Relaxed structures from a DFT study of SiHCl3 adsorbed on bare α-Al2O3(0001)

They can include metastable forms and reference structures, such as a clean host or a free molecule. Learned potentials proposed many of the starting structures, and made any amorphous part.

A slab (Al56Cl3HO84Si), relaxed in r2SCAN+rVV10 with the first 35 atoms held:
145
Lattice="12.5758 0 0 -6.2879 10.891 0 0 0 28" pbc="T T F"
Al 0.001 0 5
Al 8.085 1.556 5
Al 3.594 3.112 5
Al -0.897 4.668 5
Al 7.187 6.224 5
Al 2.696 7.78 5
Al -1.796 9.335 5
O 11.002 0.59 5.137
O 1.299 1.069 5.137
O 3.871 1.453 5.137
O 6.511 2.146 5.137
O 9.383 2.625 5.137
O -0.621 3.009 5.137
O 2.019 3.702 5.137
O 4.892 4.181 5.137
O 7.464 4.565 5.137
O -2.472 5.258 5.137
O 0.401 5.737 5.137
O 2.972 6.121 5.137
O 5.612 6.814 5.137
O -4.091 7.293 5.137
O -1.519 7.677 5.137
O 1.121 8.369 5.137
O 3.994 8.848 5.137
O 6.565 9.233 5.137
O -3.37 9.925 5.137
O -0.498 10.404 5.137
O 2.074 10.789 5.137
Al 5.391 1.038 6.002
Al 0.899 2.594 6.002
Al 8.984 4.149 6.002
Al 4.492 5.705 6.002
Al 0.001 7.261 6.002
Al -4.49 8.817 6.002
Al 3.594 10.373 6.002
Al 2.695 0.52 6.284
Al 10.781 2.072 6.283
Al 6.287 3.631 6.284
Al 1.798 5.186 6.285
Al -2.693 6.744 6.284
Al 5.39 8.299 6.283
Al 0.9 9.853 6.285
O 4.276 0.06 7.284
O 6.787 0.559 7.278
O 9.59 0.939 7.284
O -0.213 1.622 7.274
O 2.302 2.117 7.281
O 5.101 2.49 7.281
O 7.869 3.173 7.284
O 10.382 3.676 7.28
O 0.614 4.048 7.28
O 3.383 4.731 7.279
O 5.901 5.226 7.288
O 8.694 5.601 7.284
O -1.116 6.281 7.289
O 1.402 6.784 7.287
O 4.206 7.153 7.28
O 6.972 7.842 7.278
O -3.087 8.34 7.282
O -0.287 8.71 7.285
O 2.478 9.397 7.282
O 4.994 9.896 7.277
O -4.777 10.268 7.277
Al 0.001 0.005 8.165
Al 8.075 1.549 8.178
Al 3.592 3.114 8.177
Al -0.892 4.66 8.178
Al 7.188 6.234 8.181
Al 2.701 7.78 8.179
Al -1.795 9.334 8.18
Al 5.384 1.035 8.583
Al 0.904 2.594 8.601
Al 8.983 4.149 8.552
Al 4.492 5.703 8.584
Al 0.004 7.259 8.587
Al -4.491 8.823 8.58
Al 3.593 10.373 8.598
O 8.365 0.113 9.471
O 11.185 0.49 9.455
O 1.112 0.968 9.469
O 3.879 1.659 9.481
O 6.676 2.026 9.478
O 9.197 2.551 9.492
O -0.617 3.222 9.462
O 2.204 3.596 9.468
O 4.71 4.088 9.482
O 7.499 4.758 9.505
O -2.323 5.132 9.501
O 0.214 5.638 9.487
O 2.987 6.322 9.486
O 5.79 6.697 9.478
O 8.297 7.207 9.475
O -1.506 7.882 9.483
O 1.295 8.257 9.49
O 3.806 8.742 9.463
O 6.578 9.44 9.468
O -3.2 9.812 9.483
O -0.682 10.312 9.485
Al 2.684 0.527 10.477
Al 10.791 2.065 10.452
Al 6.276 3.62 10.486
Al 1.798 5.172 10.485
Al -2.694 6.753 10.486
Al 5.382 8.31 10.465
Al 0.913 9.856 10.486
Al -0.005 0.008 10.737
Al 8.086 1.54 10.763
Al 3.576 3.108 10.758
Al -0.878 4.652 10.765
Al 7.179 6.24 10.768
Al 2.701 7.788 10.764
Al -1.791 9.342 10.761
Al 8.965 4.163 11.489
O 6.965 0.444 11.635
O 9.614 1.127 11.611
O -0.407 1.528 11.626
O 2.458 2.005 11.619
O 5.1 2.695 11.627
O 7.679 3.069 11.612
O -2.028 3.553 11.603
O 0.627 4.216 11.633
O 3.191 4.631 11.634
O 6.063 5.117 11.62
O 8.704 5.828 11.615
O -1.291 6.184 11.622
O 1.579 6.668 11.627
O 4.218 7.367 11.628
O 6.78 7.763 11.622
O -2.913 8.236 11.627
O -0.27 8.921 11.627
O 2.32 9.318 11.636
O 5.159 9.788 11.579
O -4.781 10.485 11.628
O -2.202 10.862 11.627
Al 5.388 1.038 11.747
Al 4.488 5.705 11.745
Al 0.003 7.26 11.747
Al -4.491 8.826 11.74
Al 3.613 10.376 11.943
Al 0.901 2.571 11.978
H 10.54 2.652 13.467
Cl 0.676 2.084 14.426
Cl 4.373 10.733 14.413
Si 11.167 1.854 14.514
Cl 10.693 2.414 16.406

A slab (Al56Cl3HO84Si), relaxed in r2SCAN+rVV10 with the first 35 atoms held:
145
Lattice="12.5758 0 0 -6.2879 10.891 0 0 0 28" pbc="T T F"
Al 0.001 0 5
Al 8.085 1.556 5
Al 3.594 3.112 5
Al -0.897 4.668 5
Al 7.187 6.224 5
Al 2.696 7.78 5
Al -1.796 9.335 5
O 11.002 0.59 5.137
O 1.299 1.069 5.137
O 3.871 1.453 5.137
O 6.511 2.146 5.137
O 9.383 2.625 5.137
O -0.621 3.009 5.137
O 2.019 3.702 5.137
O 4.892 4.181 5.137
O 7.464 4.565 5.137
O -2.472 5.258 5.137
O 0.401 5.737 5.137
O 2.972 6.121 5.137
O 5.612 6.814 5.137
O -4.091 7.293 5.137
O -1.519 7.677 5.137
O 1.121 8.369 5.137
O 3.994 8.848 5.137
O 6.565 9.233 5.137
O -3.37 9.925 5.137
O -0.498 10.404 5.137
O 2.074 10.789 5.137
Al 5.391 1.038 6.002
Al 0.899 2.594 6.002
Al 8.984 4.149 6.002
Al 4.492 5.705 6.002
Al 0.001 7.261 6.002
Al -4.49 8.817 6.002
Al 3.594 10.373 6.002
Al 2.693 0.519 6.282
Al 10.783 2.076 6.284
Al 6.288 3.632 6.279
Al 1.798 5.188 6.287
Al -2.692 6.743 6.285
Al 5.388 8.301 6.285
Al 0.899 9.851 6.279
O 4.275 0.056 7.28
O 6.794 0.55 7.266
O 9.601 0.931 7.272
O -0.211 1.623 7.284
O 2.303 2.116 7.282
O 5.103 2.485 7.275
O 7.866 3.178 7.29
O 10.386 3.676 7.281
O 0.614 4.048 7.284
O 3.383 4.73 7.283
O 5.894 5.232 7.28
O 8.689 5.596 7.29
O -1.115 6.289 7.279
O 1.398 6.789 7.272
O 4.215 7.16 7.289
O 6.963 7.846 7.286
O -3.095 8.34 7.281
O -0.292 8.713 7.28
O 2.483 9.398 7.277
O 4.999 9.902 7.281
O -4.778 10.272 7.284
Al 7.178 6.23 8.15
Al 0.001 0.007 8.182
Al 8.099 1.538 8.154
Al 3.596 3.109 8.171
Al -0.896 4.676 8.179
Al 2.693 7.781 8.169
Al -1.8 9.323 8.18
Al 5.376 1.003 8.557
Al 0.905 2.606 8.589
Al 8.994 4.149 8.603
Al 4.479 5.719 8.622
Al 0.003 7.266 8.588
Al -4.494 8.834 8.594
Al 3.606 10.371 8.588
O 6.694 1.982 9.411
O 2.957 6.352 9.441
O 8.384 0.105 9.475
O 11.18 0.49 9.485
O 1.125 0.99 9.486
O 3.906 1.671 9.482
O 9.2 2.517 9.454
O -0.607 3.228 9.479
O 2.216 3.604 9.475
O 4.747 4.089 9.463
O 7.412 4.791 9.499
O -2.297 5.158 9.468
O 0.216 5.654 9.481
O 5.795 6.668 9.537
O 8.305 7.196 9.454
O -1.514 7.886 9.48
O 1.291 8.271 9.473
O 3.818 8.76 9.47
O 6.572 9.449 9.482
O -3.194 9.824 9.481
O -0.683 10.306 9.475
Al 6.313 3.509 10.27
Al 2.707 0.546 10.479
Al 10.783 2.097 10.481
Al 1.823 5.211 10.471
Al -2.692 6.74 10.475
Al 5.371 8.295 10.504
Al 0.901 9.861 10.473
Al 8.112 1.568 10.743
Al 7.218 6.297 10.706
Al 2.707 7.789 10.739
Al 0.004 0.012 10.763
Al 3.622 3.187 10.768
Al -0.901 4.676 10.763
Al -1.799 9.345 10.762
O 7.659 3.152 11.5
O 6.963 0.484 11.602
O 9.605 1.159 11.64
O -0.385 1.549 11.623
O 2.51 2.046 11.626
O 5.175 2.765 11.578
O -2.047 3.58 11.608
O 0.636 4.268 11.616
O 3.257 4.711 11.582
O 8.662 5.795 11.593
O -1.304 6.203 11.631
O 1.585 6.689 11.623
O 4.213 7.361 11.589
O 6.801 7.774 11.601
O -2.929 8.235 11.623
O -0.277 8.927 11.624
O 2.297 9.32 11.611
O 5.171 9.8 11.636
O -4.758 10.499 11.637
O -2.182 10.885 11.624
Al 5.391 1.084 11.744
Al 0.922 2.612 11.775
Al 0.005 7.268 11.783
Al -4.489 8.844 11.845
Al 3.594 10.384 11.788
Al 8.969 4.152 11.988
Al 4.183 5.876 12.448
O 5.973 5.371 12.549
Si 6.592 5.355 14.036
Cl 8.479 4.261 14.233
Cl 3.627 6.126 14.507
Cl 7.162 7.183 14.743
H 5.877 4.582 15.043

A slab (Al56Cl3HO84Si), relaxed in r2SCAN+rVV10 with the first 35 atoms held:
145
Lattice="12.5758 0 0 -6.2879 10.891 0 0 0 28" pbc="T T F"
Al 0.001 0 5
Al 8.085 1.556 5
Al 3.594 3.112 5
Al -0.897 4.668 5
Al 7.187 6.224 5
Al 2.696 7.78 5
Al -1.796 9.335 5
O 11.002 0.59 5.137
O 1.299 1.069 5.137
O 3.871 1.453 5.137
O 6.511 2.146 5.137
O 9.383 2.625 5.137
O -0.621 3.009 5.137
O 2.019 3.702 5.137
O 4.892 4.181 5.137
O 7.464 4.565 5.137
O -2.472 5.258 5.137
O 0.401 5.737 5.137
O 2.972 6.121 5.137
O 5.612 6.814 5.137
O -4.091 7.293 5.137
O -1.519 7.677 5.137
O 1.121 8.369 5.137
O 3.994 8.848 5.137
O 6.565 9.233 5.137
O -3.37 9.925 5.137
O -0.498 10.404 5.137
O 2.074 10.789 5.137
Al 5.391 1.038 6.002
Al 0.899 2.594 6.002
Al 8.984 4.149 6.002
Al 4.492 5.705 6.002
Al 0.001 7.261 6.002
Al -4.49 8.817 6.002
Al 3.594 10.373 6.002
Al 2.694 0.517 6.275
Al 10.78 2.076 6.286
Al 6.294 3.633 6.285
Al 1.794 5.19 6.285
Al -2.695 6.74 6.281
Al 5.39 8.299 6.282
Al 0.902 9.855 6.285
O 4.279 0.07 7.286
O 6.793 0.565 7.284
O 9.591 0.936 7.283
O -0.215 1.621 7.275
O 2.302 2.124 7.272
O 5.099 2.488 7.288
O 7.867 3.178 7.28
O 10.381 3.677 7.274
O 0.623 4.05 7.294
O 3.372 4.737 7.286
O 5.89 5.233 7.285
O 8.695 5.598 7.278
O -1.106 6.284 7.284
O 1.409 6.786 7.29
O 4.202 7.16 7.291
O 6.969 7.833 7.279
O -3.085 8.325 7.262
O -0.278 8.709 7.277
O 2.479 9.4 7.288
O 4.989 9.896 7.273
O -4.777 10.265 7.266
Al 3.583 3.119 8.127
Al 8.088 1.568 8.181
Al -0.904 4.667 8.179
Al 7.194 6.213 8.186
Al 2.695 7.788 8.19
Al -1.784 9.314 8.15
Al 6.285 10.887 8.154
Al 5.407 1.034 8.599
Al 0.881 2.613 8.619
Al 8.989 4.157 8.59
Al 4.498 5.736 8.589
Al 0.012 7.251 8.596
Al -4.512 8.782 8.576
Al 3.593 10.383 8.59
O 1.143 0.986 9.427
O -0.635 3.242 9.445
O 4.729 4.099 9.449
O 6.57 9.46 9.443
O -3.169 9.764 9.384
O 8.367 0.114 9.485
O 11.184 0.496 9.464
O 3.822 1.681 9.489
O 6.686 2.05 9.471
O 9.195 2.542 9.483
O 2.21 3.555 9.542
O 7.477 4.777 9.485
O -2.3 5.158 9.482
O 0.232 5.639 9.495
O 2.993 6.32 9.511
O 5.793 6.721 9.496
O 8.302 7.184 9.466
O -1.494 7.881 9.482
O 1.297 8.259 9.497
O 3.814 8.766 9.49
O -0.684 10.303 9.467
Al 2.7 0.388 10.224
Al 10.798 2.095 10.47
Al 6.315 3.641 10.476
Al 1.773 5.158 10.541
Al -2.698 6.76 10.485
Al 5.422 8.34 10.488
Al 0.894 9.876 10.49
Al 0.017 0.072 10.734
Al 3.669 3.201 10.654
Al -1.789 9.348 10.743
Al 8.075 1.562 10.768
Al -0.88 4.668 10.756
Al 7.198 6.271 10.78
Al 2.703 7.789 10.772
O 4.035 0.051 11.518
O -4.713 10.534 11.475
O 6.924 0.473 11.623
O 9.606 1.154 11.62
O -0.358 1.585 11.569
O 5.069 2.683 11.588
O 7.68 3.093 11.638
O -2.01 3.571 11.628
O 0.622 4.205 11.632
O 3.209 4.607 11.645
O 6.062 5.135 11.619
O 8.709 5.82 11.639
O -1.293 6.205 11.621
O 4.232 7.39 11.644
O 6.84 7.82 11.637
O -2.937 8.275 11.602
O -0.287 8.942 11.644
O 2.305 9.326 11.631
O 5.203 9.83 11.623
O 1.581 6.677 11.651
Al 8.99 4.16 11.783
Al 4.486 5.726 11.775
Al 0.002 7.276 11.777
Al 3.614 10.391 11.775
Al 5.36 1.045 11.981
Al -4.47 8.917 11.989
Al 0.502 2.732 12.534
O 2.175 2.002 12.796
Si 2.631 1.155 14.05
Cl 4.768 1.088 14.272
Cl -4.18 9.981 14.265
Cl -0.244 2.903 14.541
H 2.27 1.646 15.376

A slab (Al56Cl3HO84Si), relaxed in r2SCAN+rVV10 with the first 35 atoms held:
145
Lattice="12.5758 0 0 -6.2879 10.891 0 0 0 28" pbc="T T F"
Al 0.001 0 5
Al 8.085 1.556 5
Al 3.594 3.112 5
Al -0.897 4.668 5
Al 7.187 6.224 5
Al 2.696 7.78 5
Al -1.796 9.335 5
O 11.002 0.59 5.137
O 1.299 1.069 5.137
O 3.871 1.453 5.137
O 6.511 2.146 5.137
O 9.383 2.625 5.137
O -0.621 3.009 5.137
O 2.019 3.702 5.137
O 4.892 4.181 5.137
O 7.464 4.565 5.137
O -2.472 5.258 5.137
O 0.401 5.737 5.137
O 2.972 6.121 5.137
O 5.612 6.814 5.137
O -4.091 7.293 5.137
O -1.519 7.677 5.137
O 1.121 8.369 5.137
O 3.994 8.848 5.137
O 6.565 9.233 5.137
O -3.37 9.925 5.137
O -0.498 10.404 5.137
O 2.074 10.789 5.137
Al 5.391 1.038 6.002
Al 0.899 2.594 6.002
Al 8.984 4.149 6.002
Al 4.492 5.705 6.002
Al 0.001 7.261 6.002
Al -4.49 8.817 6.002
Al 3.594 10.373 6.002
Al 2.695 0.52 6.279
Al 10.781 2.076 6.287
Al 6.291 3.631 6.285
Al 1.795 5.189 6.285
Al -2.694 6.739 6.279
Al 5.388 8.298 6.282
Al 0.902 9.856 6.284
O 4.273 0.067 7.29
O 6.793 0.564 7.281
O 9.597 0.937 7.284
O -0.21 1.618 7.284
O 2.3 2.121 7.28
O 5.096 2.484 7.29
O 7.868 3.177 7.279
O 10.381 3.677 7.272
O 0.622 4.048 7.289
O 3.37 4.734 7.286
O 5.888 5.228 7.282
O 8.691 5.601 7.28
O -1.11 6.286 7.277
O 1.406 6.79 7.281
O 4.204 7.16 7.284
O 6.97 7.835 7.28
O -3.087 8.329 7.266
O -0.28 8.71 7.272
O 2.484 9.402 7.284
O 4.998 9.896 7.283
O -4.778 10.264 7.275
Al 8.086 1.564 8.179
Al 3.585 3.119 8.152
Al -0.9 4.669 8.169
Al 7.183 6.211 8.18
Al 2.696 7.786 8.182
Al -1.782 9.318 8.154
Al -6.285 10.889 8.171
Al 5.401 1.037 8.603
Al 0.887 2.608 8.622
Al 8.986 4.155 8.588
Al 4.488 5.721 8.594
Al 0.013 7.26 8.588
Al -4.505 8.783 8.557
Al 3.6 10.386 8.589
O -0.635 3.24 9.441
O -3.187 9.761 9.411
O 8.376 0.116 9.479
O 11.198 0.492 9.475
O 1.154 0.977 9.463
O 3.819 1.679 9.5
O 6.686 2.047 9.468
O 9.199 2.542 9.482
O 2.202 3.556 9.539
O 4.711 4.085 9.456
O 7.468 4.775 9.48
O -2.302 5.159 9.473
O 0.225 5.649 9.471
O 2.98 6.338 9.483
O 5.789 6.712 9.482
O 8.3 7.194 9.475
O -1.497 7.884 9.475
O 1.299 8.269 9.485
O 3.82 8.769 9.486
O 6.6 9.451 9.482
O -0.681 10.296 9.454
Al 2.72 0.398 10.271
Al 10.806 2.099 10.471
Al 6.291 3.628 10.475
Al 1.779 5.184 10.504
Al -2.692 6.75 10.473
Al 5.402 8.325 10.479
Al 0.902 9.877 10.481
Al 3.624 3.184 10.71
Al -0.886 4.677 10.739
Al -1.768 9.348 10.743
Al 0.029 0.075 10.767
Al 8.082 1.564 10.763
Al 7.185 6.233 10.763
Al 2.699 7.792 10.763
O 4.067 0.04 11.501
O 6.937 0.468 11.608
O 9.619 1.156 11.616
O -0.336 1.599 11.581
O 5.071 2.683 11.593
O 7.68 3.091 11.631
O -2.007 3.577 11.623
O 0.621 4.251 11.589
O 3.209 4.662 11.604
O 6.055 5.123 11.624
O 8.706 5.815 11.624
O -1.296 6.208 11.611
O 1.578 6.689 11.636
O 4.224 7.388 11.638
O 6.801 7.773 11.624
O -2.918 8.263 11.603
O -0.275 8.938 11.641
O 2.31 9.328 11.623
O 5.205 9.825 11.626
O -4.706 10.544 11.579
Al -4.49 8.863 11.744
Al 8.988 4.156 11.783
Al 4.495 5.733 11.842
Al 0.001 7.273 11.788
Al 3.617 10.391 11.775
Al 5.377 1.04 11.988
Al 0.592 2.764 12.444
O 2.385 2.259 12.538
Si 2.996 2.232 14.029
Cl 4.891 1.15 14.231
Cl 0.044 3.006 14.506
Cl 3.552 4.057 14.752
H 2.282 1.442 15.022
